Relaxed structures from a DFT study of a regular O atom near the interface of amorphous SiO2 on amorphous InGaZnO4 (model 2)

They can include metastable forms and reference structures, such as a clean host or a free molecule. Learned potentials proposed many of the starting structures, and made any amorphous part.

A reaction's end (Ga20HIn20O150Si35Zn20, charge +1), relaxed in r2SCAN:
246
Lattice="11 0 0 0 11 0 0 0 26.7144" pbc="T T T"
O 6.991 1.467 0.142
In 8.414 5.814 0.107
In 10.99 9.034 0.055
O 3.517 9.051 0.149
Zn 9.027 1.159 0.234
O 7.252 3.973 0.538
Zn 10.725 3.52 0.613
O 6.712 6.929 0.742
O 6.792 9.505 0.903
Zn 5.901 0.203 0.994
O 9.744 10.54 0.987
Ga 2.541 10.518 1.103
Zn 2.657 7.559 1.238
O 9.718 7.791 1.268
Zn 2.355 2.546 1.723
O 3.954 6.239 1.686
O 4.227 0.049 1.79
O 9.541 2.408 1.791
O 1.435 9.172 1.81
O 1.022 4.07 2.011
O 9.082 5.325 2.105
O 1.62 0.846 2.152
In 8.482 9.223 2.256
Zn 10.562 0.719 2.444
Zn 10.698 6.564 2.36
In 7.89 3.437 2.582
In 5.718 6.656 2.587
O 1.48 6.83 2.941
O 3.533 3.322 2.963
In 2.832 5.238 3.182
O 6.597 1.988 3.342
O 7.465 7.637 3.454
Ga 4.557 10.258 3.456
O 8.935 10.807 3.533
O 6.747 5.063 3.642
Ga 1.626 8.586 3.636
O 3.53 8.751 3.71
In 0.05 3.6 3.782
Ga 8.485 5.981 3.842
O 6.356 10.18 3.761
Zn 4.816 2.387 4.013
Zn 1.914 0.822 4.254
O 0.16 1.631 4.252
Ga 7.359 0.659 4.412
O 9.142 4.067 4.406
O 4.431 6.251 4.416
O 10.057 6.743 4.432
O 3.852 0.621 4.484
O 0.912 10.008 4.617
Zn 10.082 0.09 5.144
O 1.533 4.63 5.076
Zn 6.872 8.674 5.112
Ga 5.723 5.136 5.326
Ga 3.713 7.707 5.454
O 1.787 7.771 5.546
O 8.62 1.336 5.636
O 4.564 3.632 5.596
O 5.021 9.003 5.978
Ga 2.76 3.602 6.123
In 0.248 6.321 6.108
O 6.643 6.728 6.128
O 8.293 9.566 6.102
O 6.16 0.959 6.229
O 2.364 1.783 6.29
In 9.023 3.236 6.402
O 7.035 4.219 6.407
In 4.287 0.069 6.503
Ga 1.082 9.47 6.458
O 10.969 10.955 6.933
O 3.969 6.66 7.034
O 9.546 5.302 7.131
Zn 6.133 2.68 7.248
Zn 7.844 0.376 7.268
Ga 7.725 5.785 7.32
O 2.679 9.878 7.265
Ga 0.881 1.468 7.406
O 10.871 2.998 7.414
O 10.866 8.309 7.449
Zn 5.557 7.739 7.494
Ga 9.05 8.828 7.564
O 2.793 4.089 7.89
O 8.033 2.256 8.121
O 1.063 6.085 8.18
Ga 2.962 5.921 8.351
O 8.2 7.401 8.363
O 4.419 0.591 8.59
Zn 10.976 4.5 8.634
O 8.375 10.119 8.78
Zn 3.33 2.474 8.85
O 5.394 3.043 8.993
O 1.652 1.408 9.086
O 7.173 5.242 9.071
O 5.4 8.688 9.089
Ga 0.658 7.796 9.22
In 3.531 9.696 9.166
O 2.57 7.734 9.557
Ga 8.594 2.687 9.793
O 4.132 5.711 9.822
Ga 8.709 6.163 9.805
Ga 5.637 4.624 9.906
Zn 9.855 10.564 9.989
O 9.482 4.372 10.138
O 0.503 9.547 10.055
O 9.943 1.494 10.194
O 10.333 7.041 10.245
In 7.072 8.953 10.247
In 5.275 1.317 10.413
Ga 0.684 1.972 10.515
O 3.679 2.605 10.839
O 1.034 3.786 10.85
O 7.344 2.145 11.087
Ga 3.691 7.07 11.113
O 3.495 10.572 11.064
O 7.878 7.124 11.168
O 6.112 10.597 11.317
O 8.757 9.734 11.511
Ga 2.739 3.892 11.637
O 5.876 4.716 11.749
In 1.574 10.093 11.756
Zn 10.562 4.662 11.885
O 5.278 7.811 11.909
O 0.906 1.073 12.099
O 2.955 5.673 12.236
In 9.654 7.936 12.232
O 2.699 8.252 12.286
In 7.684 0.406 12.392
Zn 6.895 3.362 12.661
In 6.697 6.385 12.739
In 4.438 9.634 12.723
O 10.748 6.273 12.865
Zn 1.44 7.015 13.075
O 2.61 3.387 13.42
O 0.294 9.019 13.356
O 6.188 1.789 13.471
O 8.07 4.723 13.502
O 10.329 3.446 13.59
O 8.999 0.739 13.848
O 8.148 7.579 13.826
O 2.427 10.465 13.829
In 0.942 2.095 13.868
In 3.469 5.053 14.223
O 5.571 10.435 14.232
O 5.32 6.129 14.447
Si 9.161 4.083 14.547
Si 1.117 9.849 14.507
Si 5.61 0.963 14.749
O 0.154 0.051 15.04
O 2.185 6.48 15.114
O 4.159 1.537 15.228
Si 9.509 10.998 15.153
Si 8.186 8.102 15.349
O 8.918 9.522 15.343
O 8.265 3.038 15.414
O 4.067 8.237 15.524
O 1.625 2.455 15.722
O 9.85 4.993 15.728
Si 5.323 7.209 15.663
O 1.456 8.934 15.831
Si 2.56 7.802 15.937
O 6.63 8.076 15.857
O 6.585 1.145 16.05
Si 3.151 2.4 16.118
O 3.856 3.989 16.152
O 9.179 0.814 16.501
Si 7.964 1.872 16.484
O 8.944 7.252 16.478
Si 9.407 5.824 17.044
O 4.925 6.285 16.987
Si 4.605 4.722 17.43
H 3.724 7.043 17.609
O 2.843 7.558 17.637
O 3.163 1.986 17.67
O 5.909 3.953 17.858
O 8.213 5.105 17.871
O 7.947 2.454 17.992
O 10.566 6.117 18.138
O 0.747 0.814 18.404
Si 7.401 3.868 18.512
O 3.599 4.885 18.66
Si 2.004 1.815 18.779
O 9.867 9.803 19.241
O 1.384 3.231 19.254
Si 2.593 7.996 19.309
O 3.033 9.51 19.508
Si 10.848 0.082 19.557
O 1.096 7.598 19.599
Si 10.84 6.561 19.675
O 2.881 1.147 19.974
O 7.378 3.907 20.119
O 3.611 7.043 20.073
Si 3.794 5.436 20.189
O 9.927 1.164 20.35
O 9.699 7.454 20.401
O 0.18 5.218 20.519
Si 9.283 9.017 20.588
O 0.968 10.525 20.612
Si 2.558 10.688 20.564
Si 1.254 4.002 20.675
O 5.273 5.256 20.707
O 7.693 9.065 20.947
O 2.671 4.709 21.066
Si 6.507 4.463 21.377
Si 9.383 0.612 21.789
O 0.952 2.873 21.781
O 9.823 10.001 21.814
O 7.761 0.554 21.864
O 3.193 10.562 22.005
O 5.866 3.26 22.236
Si 7.231 10.03 22.208
O 7.341 5.491 22.26
O 5.637 9.891 22.296
O 10.019 1.531 22.946
Si 4.417 10.638 23.043
Si 0.444 2.276 23.195
O 4.924 1.118 23.413
O 9.621 5.013 23.399
O 8.804 7.432 23.353
Si 8.262 5.905 23.53
Si 5.327 2.659 23.623
O 7.842 9.76 23.69
O 1.373 1.226 24.024
O 3.962 3.38 24.176
O 0.468 3.499 24.228
O 0.941 6.022 24.273
Si 8.865 8.692 24.377
O 3.889 9.927 24.377
Si 10.775 4.916 24.504
O 6.485 2.873 24.746
O 3.214 7.364 24.794
O 10.308 9.189 24.825
O 7.567 5.666 24.936
Si 2.057 6.389 25.39
O 5.58 8.336 25.448
Si 3.997 8.668 25.378
Si 1.211 1.274 25.657
Si 3.469 3.537 25.712
O 8.152 8.221 25.782
O 2.756 4.972 25.905
O 10.235 4.925 26.052
O 10.791 1.841 26.193
O 2.389 2.371 26.242
O 1.54 10.814 26.257
Si 6.384 2.934 26.372
Si 6.733 8.275 26.547
O 1.3 7.16 26.591
O 4.772 3.194 26.658

A reaction's end (Ga20HIn20O150Si35Zn20, charge +1), relaxed in r2SCAN:
246
Lattice="11 0 0 0 11 0 0 0 26.7144" pbc="T T T"
In 10.976 9.042 0.042
In 8.417 5.82 0.106
Zn 9.021 1.175 0.231
O 6.985 1.486 0.158
O 3.511 9.043 0.159
Zn 10.731 3.526 0.604
O 7.239 3.991 0.564
O 6.719 6.932 0.753
O 6.776 9.506 0.898
Zn 5.883 0.2 0.953
O 9.731 10.551 0.98
Ga 2.531 10.517 1.091
Zn 2.645 7.555 1.232
O 9.711 7.804 1.267
Zn 2.36 2.549 1.71
O 3.949 6.24 1.685
O 4.217 0.062 1.772
O 9.549 2.423 1.799
O 1.424 9.178 1.807
O 1.029 4.078 2.002
O 1.613 0.851 2.143
O 9.089 5.338 2.109
In 8.473 9.236 2.248
Zn 10.561 0.724 2.433
Zn 10.699 6.58 2.351
In 7.895 3.451 2.588
In 5.714 6.661 2.584
O 1.478 6.836 2.945
O 3.514 3.318 2.98
In 2.829 5.242 3.178
O 6.601 2.011 3.354
Ga 4.557 10.274 3.436
O 7.46 7.652 3.454
O 8.935 10.818 3.529
O 6.752 5.078 3.648
Ga 1.627 8.597 3.628
O 3.532 8.766 3.707
In 0.049 3.604 3.764
Ga 8.486 6.001 3.838
O 6.352 10.194 3.757
Zn 4.82 2.403 4.013
Zn 1.917 0.829 4.228
O 0.169 1.642 4.256
Ga 7.362 0.67 4.403
O 9.151 4.082 4.41
O 4.435 6.262 4.412
O 10.053 6.766 4.433
O 3.849 0.634 4.469
O 0.911 10.017 4.609
Zn 10.088 0.106 5.136
O 1.53 4.636 5.077
Zn 6.865 8.688 5.104
Ga 5.727 5.153 5.329
Ga 3.716 7.719 5.446
O 1.792 7.782 5.542
O 8.621 1.345 5.633
O 4.571 3.646 5.602
O 5.021 9.014 5.986
Ga 2.763 3.616 6.122
In 0.252 6.325 6.091
O 6.651 6.741 6.136
O 8.284 9.577 6.095
O 6.158 0.972 6.221
O 2.385 1.794 6.308
In 9.03 3.243 6.398
O 7.042 4.232 6.408
Ga 1.082 9.479 6.446
In 4.28 0.09 6.487
O 10.971 10.964 6.928
O 3.977 6.66 7.02
O 9.553 5.305 7.139
Zn 6.135 2.692 7.232
Zn 7.839 0.386 7.255
Ga 7.734 5.793 7.323
O 2.676 9.897 7.252
Ga 0.891 1.47 7.405
O 10.873 2.996 7.424
O 10.86 8.313 7.426
Zn 5.556 7.745 7.492
Ga 9.048 8.838 7.549
O 2.794 4.105 7.893
O 8.038 2.264 8.118
O 1.059 6.094 8.166
Ga 2.964 5.94 8.342
O 8.219 7.408 8.37
O 4.431 0.593 8.58
Zn 10.981 4.51 8.622
Zn 3.339 2.482 8.835
O 8.366 10.13 8.765
O 5.407 3.047 8.987
O 1.659 1.421 9.091
O 7.192 5.249 9.077
O 5.386 8.649 9.118
In 3.536 9.703 9.144
Ga 0.659 7.808 9.185
O 2.582 7.724 9.509
Ga 8.598 2.695 9.787
O 4.154 5.71 9.813
Ga 8.73 6.175 9.806
Ga 5.66 4.62 9.908
O 0.519 9.576 9.976
Zn 9.854 10.575 9.963
O 9.949 1.505 10.2
O 9.487 4.379 10.155
In 7.074 8.971 10.241
O 10.361 7.059 10.264
In 5.286 1.327 10.401
Ga 0.685 2.003 10.506
O 3.692 2.623 10.826
O 1.033 3.818 10.847
O 3.506 10.584 11.045
O 7.357 2.159 11.09
Ga 3.766 7.09 11.062
O 7.888 7.129 11.167
O 6.112 10.615 11.311
O 8.746 9.748 11.485
Ga 2.74 3.899 11.618
In 1.569 10.136 11.682
O 5.9 4.72 11.755
Zn 10.528 4.626 11.913
O 5.295 7.838 11.923
O 0.932 1.108 12.091
O 3 5.684 12.24
In 9.634 7.952 12.238
O 2.691 8.252 12.178
In 7.685 0.412 12.396
Zn 6.944 3.376 12.668
In 6.708 6.395 12.743
Zn 1.427 6.973 12.693
In 4.419 9.653 12.726
O 10.76 6.264 12.883
O 0.251 9.093 13.179
O 2.609 3.389 13.396
O 6.209 1.814 13.478
O 8.118 4.721 13.53
O 10.378 3.459 13.641
O 8.153 7.572 13.825
O 2.432 10.406 13.792
O 9.014 0.707 13.853
In 0.968 2.061 13.892
In 3.569 4.977 14.202
O 5.576 10.454 14.213
O 5.324 6.102 14.411
Si 1.099 9.769 14.412
Si 9.208 4.103 14.594
Si 5.628 0.976 14.749
O 0.178 10.979 15.023
O 4.166 1.526 15.22
Si 9.528 10.959 15.157
Si 8.107 8.105 15.35
O 3.907 8.025 15.448
O 8.924 9.483 15.361
O 8.34 3.059 15.482
O 2.128 6.2 15.464
O 1.326 8.695 15.608
O 1.662 2.507 15.719
H 1.273 5.774 15.659
Si 5.277 7.163 15.668
O 6.517 8.155 15.732
O 9.917 5.059 15.753
O 6.62 1.155 16.035
Si 3.186 2.399 16.14
Si 2.474 7.726 16.134
O 3.925 3.96 16.155
O 9.211 0.79 16.496
Si 8.002 1.856 16.508
O 8.741 7.197 16.509
O 5.083 6.221 16.961
Si 9.388 5.847 17.092
Si 4.663 4.734 17.444
O 3.17 1.937 17.671
O 2.594 7.707 17.704
O 5.94 3.913 17.899
O 8.301 5.015 17.937
O 7.961 2.391 18.029
O 10.576 6.256 18.12
O 0.757 0.78 18.413
Si 7.422 3.81 18.558
O 3.611 4.853 18.634
Si 2.014 1.783 18.791
O 1.381 3.204 19.23
Si 2.596 7.979 19.31
O 9.883 9.784 19.258
Si 10.853 0.071 19.578
O 3.033 9.492 19.616
Si 10.849 6.583 19.709
O 1.132 7.557 19.808
O 2.888 1.135 19.991
O 3.658 7.037 20.047
O 7.395 3.862 20.163
Si 3.787 5.439 20.152
O 9.904 1.155 20.34
O 9.668 7.444 20.42
O 0.107 5.162 20.459
Si 1.232 3.998 20.64
Si 9.27 9.01 20.601
Si 2.553 10.685 20.614
O 5.252 5.191 20.698
O 0.955 10.562 20.666
O 7.676 9.075 20.946
O 2.63 4.738 21.019
Si 6.491 4.438 21.388
Si 9.368 0.614 21.786
O 0.948 2.876 21.766
O 9.8 10.001 21.828
O 7.746 0.563 21.871
O 3.164 10.634 22.074
Si 7.209 10.039 22.204
O 5.869 3.231 22.257
O 7.303 5.487 22.275
O 5.614 9.913 22.293
O 10.013 1.536 22.938
Si 4.412 10.654 23.074
Si 0.438 2.28 23.176
O 9.598 5.015 23.398
O 8.781 7.433 23.352
O 4.949 1.111 23.497
Si 8.238 5.906 23.53
Si 5.333 2.661 23.652
O 7.811 9.759 23.692
O 1.365 1.236 24.02
O 3.961 3.387 24.187
O 0.454 3.501 24.215
O 0.921 6.026 24.272
Si 8.845 8.697 24.368
O 3.895 9.924 24.404
Si 10.758 4.915 24.493
O 6.486 2.908 24.773
O 3.195 7.362 24.8
O 10.289 9.197 24.816
O 7.557 5.675 24.945
Si 2.035 6.388 25.389
Si 3.989 8.656 25.385
O 5.566 8.304 25.457
Si 1.202 1.279 25.648
Si 3.46 3.543 25.717
O 8.146 8.227 25.783
O 2.734 4.973 25.911
O 10.226 4.922 26.047
O 10.785 1.847 26.195
O 2.382 2.371 26.245
O 1.527 10.816 26.25
Si 6.373 2.955 26.393
Si 6.727 8.269 26.546
O 1.28 7.16 26.593
O 4.758 3.206 26.677

A reaction's end (Ga20HIn20O150Si35Zn20, charge +1), relaxed in r2SCAN:
246
Lattice="11 0 0 0 11 0 0 0 26.7144" pbc="T T T"
O 4.771 3.21 0.014
In 0.014 9.058 0.035
In 8.46 5.846 0.116
O 3.533 9.073 0.117
Zn 9.057 1.196 0.244
O 7.022 1.508 0.203
Zn 10.778 3.542 0.612
O 7.26 4.014 0.585
O 6.727 6.947 0.725
O 6.819 9.518 0.902
Zn 5.918 0.203 0.954
O 9.771 10.569 0.987
Ga 2.572 10.526 1.082
Zn 2.7 7.577 1.222
O 9.75 7.821 1.262
Zn 2.4 2.554 1.734
O 3.993 6.256 1.687
O 4.26 0.055 1.78
O 9.605 2.439 1.815
O 1.474 9.185 1.808
O 1.078 4.086 2.017
O 1.659 0.851 2.147
O 9.14 5.359 2.106
In 8.519 9.265 2.249
Zn 10.752 6.608 2.344
Zn 10.608 0.737 2.445
In 7.953 3.477 2.598
In 5.769 6.674 2.575
O 3.538 3.315 3.031
O 1.53 6.85 2.952
In 2.874 5.254 3.171
O 6.67 2.046 3.394
O 7.516 7.676 3.437
Ga 4.63 10.28 3.448
O 9.003 10.841 3.548
Ga 1.685 8.608 3.623
O 6.815 5.107 3.654
O 3.595 8.77 3.69
In 0.107 3.604 3.785
Ga 8.55 6.03 3.838
O 6.432 10.229 3.756
Zn 4.885 2.416 4.027
Zn 1.993 0.82 4.211
O 0.247 1.643 4.276
Ga 7.436 0.704 4.434
O 9.213 4.109 4.415
O 4.503 6.273 4.404
O 10.114 6.811 4.421
O 3.926 0.64 4.478
O 0.992 10.021 4.626
O 1.593 4.649 5.087
Zn 6.958 8.724 5.094
Zn 10.151 0.116 5.154
Ga 5.794 5.186 5.335
Ga 3.793 7.743 5.417
O 4.641 3.668 5.625
O 1.868 7.788 5.557
O 8.701 1.384 5.667
O 5.078 9.057 5.95
Ga 2.837 3.61 6.087
In 0.288 6.356 6.101
O 6.752 6.817 6.122
O 8.375 9.596 6.108
O 6.23 0.995 6.255
O 2.495 1.787 6.304
In 9.103 3.309 6.43
O 7.088 4.286 6.418
In 4.346 0.125 6.514
Ga 1.178 9.464 6.46
O 0.045 10.938 6.939
O 4.106 6.678 6.988
O 9.608 5.368 7.087
Zn 7.922 0.447 7.295
Zn 6.202 2.731 7.255
O 0.001 2.994 7.325
Ga 7.821 5.864 7.298
O 2.754 9.914 7.292
Ga 0.984 1.438 7.362
Zn 5.644 7.822 7.456
O 10.96 8.323 7.487
Ga 9.167 8.898 7.564
O 2.797 4.126 7.882
O 8.088 2.349 8.131
O 1.212 6.169 8.153
Ga 3.104 6.011 8.319
Zn 0.769 4.284 8.487
O 8.373 7.473 8.461
O 4.505 0.619 8.633
O 8.488 10.188 8.775
Zn 3.429 2.512 8.905
O 5.425 3.051 9.012
O 7.216 5.349 9.018
O 1.749 1.454 9.051
O 5.509 8.733 9.066
In 3.627 9.738 9.185
Ga 0.763 7.783 9.252
O 2.7 7.767 9.592
Ga 8.654 2.736 9.814
O 4.229 5.713 9.779
Ga 8.805 6.115 9.804
Ga 5.736 4.647 9.86
Zn 9.997 10.592 9.983
O 10.017 1.535 10.087
O 0.592 9.494 10.097
In 7.238 8.91 10.174
O 9.389 4.388 10.317
O 10.565 6.872 10.396
In 5.284 1.31 10.518
Ga 0.747 2.033 10.459
O 1.197 3.89 10.455
O 3.726 2.671 10.964
O 7.408 2.092 11.09
Ga 3.801 7.057 11.088
O 3.574 10.649 11.094
O 8.068 7.109 11.21
O 6.227 10.526 11.283
Zn 10.91 5.03 11.403
O 8.904 9.704 11.486
Ga 2.796 4.019 11.697
O 6.053 4.705 11.673
O 5.433 7.75 11.797
In 1.655 10.105 11.82
O 0.807 1.014 11.959
In 7.826 0.382 12.289
O 3.112 5.75 12.254
In 9.776 7.878 12.324
O 2.851 8.373 12.342
In 4.682 9.574 12.573
Zn 6.809 3.281 12.688
In 6.827 6.314 12.714
O 0.048 6.095 13.005
O 1.735 3.584 13.101
Zn 1.803 7.011 13.196
O 6.058 1.672 13.333
O 0.286 8.979 13.345
O 7.956 4.493 13.743
H 4.422 5.939 13.767
In 1.017 1.764 13.88
O 8.294 7.365 13.883
O 10.24 3.099 14.033
O 1.965 10.82 13.993
O 8.35 0.172 14.171
O 5.236 6.209 14.248
O 5.087 10.476 14.308
Si 5.307 1.026 14.635
In 0.754 4.716 14.586
Si 0.834 9.859 14.624
Si 8.98 3.784 14.778
O 3.88 1.82 14.888
O 1.835 6.428 15.194
O 10.741 10.942 15.182
Si 8.04 7.819 15.424
O 3.782 8.097 15.418
Si 9.142 10.652 15.43
O 6.445 8.136 15.516
O 1.578 2.984 15.588
Si 5.125 7.231 15.575
O 9.006 9.065 15.71
O 8.152 2.847 15.77
O 9.86 4.86 15.804
O 1.307 8.924 15.836
O 6.14 1.221 16.033
Si 3.122 2.69 16.023
Si 2.333 7.704 16.079
O 3.966 4.063 16.216
O 8.306 6.713 16.571
O 8.629 0.427 16.735
Si 7.56 1.637 16.674
O 5.061 6.338 16.893
Si 9.319 5.626 17.196
O 2.965 1.884 17.401
Si 4.693 4.855 17.422
O 2.542 7.52 17.65
O 6.061 4.198 17.885
O 8.608 4.552 18.132
O 10.477 6.316 18.083
O 7.484 2.133 18.207
O 0.654 0.799 18.342
Si 1.958 1.77 18.65
Si 7.361 3.67 18.667
O 3.693 4.881 18.669
O 1.39 3.197 19.168
Si 2.558 7.935 19.222
O 9.872 9.771 19.258
O 2.98 9.468 19.47
Si 10.824 0.076 19.55
Si 10.818 6.581 19.681
O 2.91 1.102 19.775
O 1.092 7.559 19.763
O 3.615 7.063 20.054
Si 3.787 5.47 20.18
O 9.881 1.155 20.329
O 7.297 3.796 20.257
O 0.094 5.14 20.384
O 9.653 7.432 20.433
Si 2.573 10.685 20.471
Si 1.231 3.983 20.584
Si 9.277 9.005 20.608
O 0.974 10.608 20.604
O 5.219 5.259 20.827
O 2.607 4.738 20.995
O 7.687 9.078 20.965
Si 6.437 4.439 21.468
O 0.956 2.861 21.72
Si 9.383 0.614 21.787
O 9.828 10.003 21.821
O 7.763 0.567 21.894
O 3.231 10.684 21.917
Si 7.227 10.044 22.22
O 5.808 3.226 22.315
O 7.311 5.461 22.324
O 5.636 9.912 22.305
O 10.047 1.532 22.93
Si 4.392 10.644 23.019
Si 0.473 2.281 23.15
O 9.634 5.027 23.403
O 8.798 7.433 23.357
O 4.91 1.081 23.542
Si 8.267 5.903 23.548
Si 5.303 2.631 23.703
O 7.843 9.765 23.702
O 1.397 1.244 24.016
O 3.944 3.372 24.24
O 0.495 3.507 24.186
O 0.965 6.026 24.287
O 3.807 9.851 24.286
Si 8.876 8.699 24.368
Si 10.798 4.914 24.492
O 6.469 2.883 24.811
O 3.267 7.305 24.837
O 10.323 9.195 24.812
O 7.598 5.67 24.969
Si 4.008 8.661 25.347
Si 2.068 6.376 25.415
O 5.605 8.398 25.432
Si 1.216 1.284 25.645
Si 3.467 3.538 25.77
O 8.179 8.232 25.786
O 10.267 4.921 26.047
O 2.731 4.958 25.973
O 10.802 1.864 26.185
O 2.396 2.358 26.279
O 1.536 10.822 26.255
Si 6.388 2.967 26.431
Si 6.754 8.295 26.534
O 1.317 7.176 26.603

A reaction's end (Ga20HIn20O150Si35Zn20, charge +1), relaxed in r2SCAN:
246
Lattice="11 0 0 0 11 0 0 0 26.7144" pbc="T T T"
O 6.976 1.457 0.128
In 8.39 5.801 0.092
In 10.982 9.039 0.067
O 3.505 9.055 0.149
Zn 9.015 1.165 0.232
O 7.245 3.956 0.516
Zn 10.711 3.528 0.613
O 6.691 6.916 0.74
O 6.776 9.493 0.908
Zn 5.886 0.191 0.972
O 9.73 10.549 0.991
Ga 2.534 10.52 1.11
Zn 2.646 7.56 1.234
O 9.714 7.806 1.285
Zn 2.344 2.554 1.72
O 3.943 6.244 1.69
O 4.221 0.054 1.788
O 9.531 2.413 1.791
O 1.43 9.175 1.816
O 1.01 4.078 2.01
O 9.065 5.331 2.094
O 1.613 0.853 2.156
In 8.472 9.232 2.26
Zn 10.552 0.727 2.445
Zn 10.69 6.568 2.358
In 7.879 3.444 2.574
In 5.707 6.663 2.591
O 1.472 6.834 2.946
O 3.519 3.327 2.966
In 2.825 5.245 3.186
O 6.593 2 3.346
O 7.455 7.643 3.456
Ga 4.556 10.265 3.454
O 8.93 10.815 3.538
O 6.739 5.068 3.642
Ga 1.622 8.591 3.638
O 3.527 8.759 3.713
In 0.044 3.606 3.783
Ga 8.477 5.987 3.837
O 6.354 10.189 3.761
Zn 4.811 2.398 4.008
Zn 1.91 0.829 4.249
O 0.155 1.64 4.256
Ga 7.355 0.67 4.414
O 9.135 4.075 4.403
O 4.427 6.258 4.419
O 10.05 6.745 4.429
O 3.849 0.63 4.479
O 0.907 10.015 4.618
Zn 10.08 0.098 5.145
O 1.528 4.637 5.079
Zn 6.87 8.683 5.112
Ga 5.721 5.144 5.329
Ga 3.712 7.717 5.455
O 1.785 7.779 5.547
O 8.619 1.343 5.64
O 4.563 3.64 5.595
O 5.021 9.013 5.979
Ga 2.759 3.612 6.123
In 0.247 6.329 6.102
O 6.644 6.734 6.132
O 8.29 9.571 6.105
O 6.162 0.967 6.227
O 2.364 1.792 6.29
In 9.02 3.244 6.4
O 7.032 4.227 6.413
In 4.286 0.081 6.494
Ga 1.079 9.479 6.457
O 10.967 10.964 6.937
O 3.972 6.673 7.035
O 9.545 5.31 7.133
Zn 7.845 0.384 7.269
Zn 6.134 2.685 7.251
Ga 7.723 5.791 7.327
O 2.677 9.889 7.257
Ga 0.881 1.478 7.403
O 10.869 3.006 7.413
O 10.864 8.316 7.448
Zn 5.561 7.749 7.494
Ga 9.048 8.833 7.565
O 2.798 4.099 7.89
O 8.036 2.265 8.126
O 1.067 6.094 8.174
Ga 2.968 5.931 8.352
O 8.2 7.406 8.37
O 4.419 0.604 8.578
Zn 10.971 4.516 8.622
Zn 3.332 2.483 8.849
O 8.377 10.127 8.781
O 5.401 3.048 8.999
O 1.647 1.426 9.086
O 7.181 5.244 9.083
O 5.412 8.704 9.087
In 3.538 9.699 9.149
Ga 0.666 7.804 9.214
O 2.577 7.742 9.548
Ga 8.593 2.709 9.795
O 4.145 5.725 9.819
Ga 8.717 6.172 9.808
Ga 5.641 4.627 9.915
O 0.515 9.559 10.044
Zn 9.87 10.577 9.97
O 9.495 4.386 10.142
O 9.934 1.507 10.209
O 10.345 7.049 10.244
In 7.077 8.959 10.256
In 5.27 1.312 10.409
Ga 0.678 1.996 10.51
O 3.687 2.617 10.838
O 1.043 3.802 10.861
O 3.521 10.598 11.038
O 7.343 2.171 11.094
Ga 3.699 7.082 11.112
O 7.897 7.134 11.177
O 6.135 10.613 11.334
O 8.775 9.744 11.504
Ga 2.754 3.908 11.635
In 1.597 10.12 11.734
O 5.871 4.728 11.764
Zn 10.594 4.71 11.883
O 5.301 7.827 11.9
O 0.915 1.094 12.089
O 2.962 5.69 12.225
In 9.683 7.956 12.222
O 2.728 8.278 12.27
In 7.733 0.437 12.37
Zn 6.865 3.362 12.681
In 6.705 6.402 12.74
In 4.456 9.663 12.706
O 10.774 6.308 12.877
Zn 1.459 7.084 13.142
O 0.343 9.049 13.335
O 2.634 3.4 13.419
O 6.228 1.755 13.497
O 8.044 4.741 13.523
O 10.338 3.497 13.613
O 9.063 0.736 13.824
O 8.178 7.583 13.834
O 2.483 10.502 13.787
In 0.946 2.121 13.851
In 3.448 5.093 14.215
O 5.549 10.408 14.279
O 5.296 6.19 14.463
Si 1.196 9.861 14.491
Si 9.14 4.09 14.553
Si 5.63 0.94 14.777
O 0.222 0.068 15.02
Si 9.582 0.005 15.131
O 2.189 6.513 15.079
O 4.189 1.553 15.243
Si 8.236 8.125 15.345
O 8.995 9.525 15.332
O 8.24 3.001 15.358
O 1.633 2.489 15.702
Si 5.387 7.218 15.709
O 9.756 4.964 15.808
O 1.529 8.944 15.781
O 4.088 8.115 15.854
O 6.678 8.11 15.863
O 6.611 1.123 16.085
Si 3.151 2.402 16.108
O 3.89 4.003 16.148
Si 2.516 7.727 16.11
O 9.227 0.817 16.477
Si 8.002 1.86 16.464
O 8.955 7.275 16.509
O 5.48 6.052 17.033
Si 9.292 5.823 17.093
H 6.45 5.908 17.32
Si 4.62 4.589 17.485
O 3.147 2 17.661
O 2.477 7.417 17.678
O 7.886 5.196 17.763
O 8.066 2.513 17.953
O 5.819 3.701 18.004
O 10.344 5.981 18.296
O 0.725 0.776 18.408
Si 7.358 3.816 18.537
O 3.591 4.943 18.619
Si 1.998 1.763 18.779
Si 2.482 7.886 19.233
O 1.392 3.182 19.266
O 9.865 9.741 19.279
O 2.897 9.426 19.449
Si 10.829 0.045 19.571
Si 10.767 6.479 19.798
O 1.023 7.485 19.76
O 2.896 1.054 19.928
O 7.426 3.921 20.132
O 3.559 7.048 20.089
Si 3.779 5.465 20.172
O 9.881 1.126 20.339
O 9.623 7.397 20.498
Si 2.531 10.599 20.527
O 0.133 5.112 20.6
O 5.283 5.246 20.629
Si 9.264 8.98 20.636
Si 1.266 3.947 20.691
O 0.935 10.541 20.654
O 2.685 4.674 21.036
O 7.67 9.06 20.974
Si 6.496 4.479 21.367
Si 9.367 0.593 21.797
O 1.013 2.799 21.789
O 9.8 9.981 21.849
O 7.745 0.549 21.891
O 3.183 10.473 21.965
O 5.843 3.281 22.221
Si 7.216 10.025 22.235
O 7.315 5.516 22.251
O 5.628 9.877 22.324
O 10.019 1.522 22.938
Si 4.382 10.623 23.02
Si 0.45 2.248 23.195
O 4.858 1.128 23.343
O 9.595 5.012 23.395
O 8.791 7.433 23.368
Si 8.241 5.909 23.528
Si 5.291 2.653 23.597
O 7.825 9.759 23.721
O 1.368 1.209 24.044
O 3.938 3.383 24.168
O 0.452 3.493 24.204
O 0.923 6.018 24.272
Si 8.852 8.69 24.395
O 3.871 9.945 24.382
Si 10.758 4.907 24.491
O 6.451 2.839 24.724
O 3.193 7.374 24.793
O 10.293 9.19 24.842
O 7.534 5.655 24.925
Si 2.038 6.392 25.386
O 5.563 8.339 25.448
Si 3.98 8.678 25.374
Si 1.199 1.274 25.671
Si 3.455 3.541 25.707
O 8.141 8.199 25.795
O 2.744 4.977 25.902
O 10.214 4.916 26.039
O 10.779 1.848 26.197
O 2.376 2.376 26.248
O 1.522 10.814 26.274
Si 6.367 2.922 26.351
Si 6.715 8.264 26.549
O 4.761 3.196 26.648
O 1.284 7.159 26.593
